Relaxed crystal structures

BiMg2O4 (C2/m), relaxed in r2SCAN:
{"group": "C2/m", "cell": {"a": 11.05, "b": 6.192, "c": 6.585, "beta": 126.92}, "sites": [["Bi", "2a", 0, 0, 0], ["Bi", "2c", 0, 0, 0.5], ["Mg", "4f", 0.25, 0.25, 0.5], ["Mg", "4i", 0.3677, 0, 0.089], ["O", "4i", 0.2393, 0, 0.2442], ["O", "4i", 0.2552, 0, 0.7157], ["O", "8j", 0.9918, 0.2433, 0.7634]]}

BiMg2O4 (Pmna), relaxed in r2SCAN:
{"group": "Pmna", "cell": {"a": 6.197, "b": 6.57, "c": 8.754}, "sites": [["Bi", "2a", 0, 0, 0], ["Bi", "2d", 0, 0.5, 0], ["Mg", "4g", 0.25, 0.7455, 0.25], ["Mg", "4h", 0, 0.2497, 0.3696], ["O", "4h", 0, 0.9849, 0.2376], ["O", "4h", 0, 0.5256, 0.2644], ["O", "8i", 0.2438, 0.2264, 0.9903]]}
